Relaxed surfaces of CeZr3C2N2 (P21/m)

Miller indices refer to the conventional cell with roughly a = 6.8 Å, b = 3.3 Å, c = 9.6 Å, beta = 90.6°. A slab's termination, or an adsorbate's site, needn't be the most stable one. Unless it was free, the lattice is the bulk crystal's, which may come from another functional.

A (210) slab (20 C, 10 Ce, 20 N and 30 Zr atoms), relaxed in r2SCAN:
80
Lattice="9.5001 0 0 -0.0667 9.5773 0 0 0 25.3162" pbc="T T F"
Ce 2.417 1.215 7.78
Ce 9.401 8.352 7.762
N 9.354 1.275 7.9
C 2.36 3.623 7.947
C 7.076 3.601 7.94
C -0.041 5.965 7.939
N 6.968 8.395 7.944
N 4.783 1.216 7.982
Zr 7.036 1.333 8.028
C 4.714 6.002 7.972
N 2.43 8.306 7.99
Zr 9.447 3.647 8.051
Zr 4.734 3.667 8.067
Zr 7.063 5.919 8.081
Zr 2.369 5.952 8.068
Zr 4.714 8.273 8.075
N 7.003 1.305 10.119
N 4.623 8.397 10.165
Ce 0.018 1.17 10.299
N 2.442 1.17 10.257
Zr 4.699 1.288 10.275
C -0.011 3.617 10.254
Zr 2.356 3.626 10.314
C 4.721 3.591 10.26
Zr 7.104 3.628 10.338
C 7.103 5.947 10.275
Zr -0.005 5.962 10.327
C 2.358 5.988 10.268
N 0.066 8.282 10.299
Zr 2.32 8.306 10.29
Ce 7.102 8.382 10.342
Zr 4.722 5.919 10.355
N 4.645 1.28 12.514
Zr 2.379 1.254 12.63
C 2.37 3.56 12.648
Zr 4.741 3.594 12.634
C 7.146 3.588 12.647
N 2.284 8.388 12.554
Ce 7.157 1.148 12.657
Zr 0.02 3.619 12.663
Zr 2.371 5.909 12.654
C 4.746 5.94 12.669
Zr 7.151 5.934 12.682
C 0.021 5.968 12.668
Zr 0.012 8.274 12.686
Ce 4.734 8.38 12.659
N 0.107 1.141 12.762
N 7.246 8.248 12.802
Ce 4.789 1.146 14.974
Zr 0.072 1.222 15.026
N 2.325 1.247 15.017
C 0.034 3.541 15.048
Zr 2.397 3.566 14.989
C 4.788 3.581 15.041
Zr 7.17 3.609 14.961
Zr 0.035 5.903 15.002
Zr 4.787 5.9 14.978
Zr 7.193 8.24 15.041
Ce 2.373 8.358 15.018
C 2.402 5.912 15.062
C 7.17 5.937 15.056
N -0.05 8.358 15.059
N 7.268 1.132 15.151
N 4.889 8.223 15.197
Zr 7.178 1.255 17.242
Zr 0.022 3.576 17.248
Zr 4.828 3.609 17.236
Zr 7.157 5.861 17.249
N 9.462 1.222 17.327
C 7.177 3.526 17.344
Zr 2.444 5.881 17.265
Zr 4.855 8.195 17.288
N 7.108 8.312 17.334
N 4.924 1.133 17.372
C 2.433 3.563 17.377
C 0.032 5.905 17.369
C 4.816 5.927 17.376
N 2.537 8.253 17.416
Ce -0.026 8.313 17.536
Ce 2.491 1.176 17.554

A (001) slab (8 C, 4 Ce, 8 N and 12 Zr atoms), relaxed in r2SCAN:
32
Lattice="3.3391 0 0 0 6.7566 0 0 0 32.3656" pbc="T T F"
Ce 0.835 0.891 7.773
N 2.504 2.705 7.915
N 2.504 5.829 7.91
Zr 0.835 4.266 8.067
C 0.835 0.891 10.169
C 0.835 4.268 10.214
Zr 2.504 2.564 10.272
Zr 2.504 5.974 10.261
Zr 0.835 4.258 12.547
Zr 0.835 0.904 12.559
C 2.504 2.586 12.594
C 2.504 5.953 12.558
N 0.835 1.022 14.885
Zr 2.504 2.577 14.886
N 0.835 4.137 15.003
Ce 2.504 5.922 14.99
Ce 0.835 0.835 17.376
N 2.504 2.619 17.362
Zr 0.835 4.179 17.479
N 2.504 5.735 17.48
C 0.835 0.803 19.807
Zr 2.504 2.498 19.819
C 0.835 4.171 19.771
Zr 2.504 5.852 19.806
Zr 0.835 0.782 22.105
Zr 0.835 4.193 22.094
C 2.504 2.489 22.152
C 2.504 5.865 22.197
Zr 2.504 2.491 24.299
N 0.835 0.927 24.456
N 0.835 4.052 24.451
Ce 2.504 5.866 24.592

A (21-1) slab (20 C, 10 Ce, 20 N and 30 Zr atoms), relaxed in r2SCAN:
80
Lattice="9.5001 0 0 -2.414 9.8514 0 0 0 26.6854" pbc="T T F"
Ce 0.043 7.617 7.751
N 6.905 7.522 7.942
Zr 4.668 7.488 7.998
N 2.405 7.56 8.015
C -0.02 5.498 8.457
C 4.698 5.457 8.53
Zr 7.072 5.45 8.623
Zr 2.353 5.436 8.652
C 2.358 3.205 9.093
C 7.075 3.181 9.068
Zr 4.743 3.245 9.204
Zr -0.066 3.255 9.179
Ce 2.393 0.922 9.492
N -0.145 1.069 9.59
N 4.79 0.952 9.69
Zr 7.052 1.078 9.691
N 4.623 8.376 9.92
Ce 7.07 8.475 10.015
N 0.088 8.333 10.097
Zr 2.358 8.359 10.106
C 7.105 6.063 10.735
Zr -0.008 6.082 10.803
C 2.361 6.076 10.754
Zr 4.727 6.011 10.854
C 4.723 3.747 11.338
C -0.013 3.794 11.316
Zr 2.357 3.792 11.399
Zr 7.106 3.819 11.399
N 7.005 1.52 11.754
N 2.446 1.417 11.913
Zr 4.703 1.498 11.899
Ce 0.015 1.424 11.958
N 2.282 8.973 12.327
Ce 4.739 8.975 12.445
Zr 0.013 8.906 12.452
N 7.239 8.911 12.574
Zr 2.371 6.59 13.049
Zr 7.152 6.644 13.042
C 0.018 6.67 13.031
C 4.748 6.619 13.057
Zr 4.739 4.321 13.643
C 7.143 4.346 13.628
Zr 0.021 4.374 13.637
C 2.373 4.294 13.655
N 4.652 2.053 14.111
Ce 7.153 1.99 14.241
Zr 2.379 2.058 14.233
N 0.109 1.991 14.358
Ce 2.376 9.541 14.727
Zr -2.311 9.466 14.786
N -0.054 9.547 14.772
N 4.887 9.445 14.932
Zr 4.785 7.146 15.286
Zr 0.035 7.173 15.287
C 7.168 7.217 15.347
C 2.404 7.171 15.37
Zr 7.165 4.953 15.831
C 0.03 4.888 15.931
Zr 2.399 4.883 15.882
C 4.786 4.902 15.951
Zr 0.033 2.606 16.58
N 2.303 2.632 16.589
Ce 4.821 2.489 16.67
N 7.269 2.588 16.765
Zr 7.254 0.035 16.995
N 0.016 0.161 16.995
N 4.95 0.044 17.096
Ce 2.413 0.192 17.193
Zr 2.458 7.71 17.506
Zr 7.149 7.719 17.481
C 0.033 7.76 17.592
C 4.817 7.783 17.617
Zr 0.038 5.529 18.033
Zr 4.819 5.514 18.062
C 2.411 5.466 18.228
C 7.194 5.508 18.156
N -0.014 3.405 18.67
N 4.986 3.442 18.743
Zr 7.223 3.477 18.688
Ce 2.349 3.347 18.934
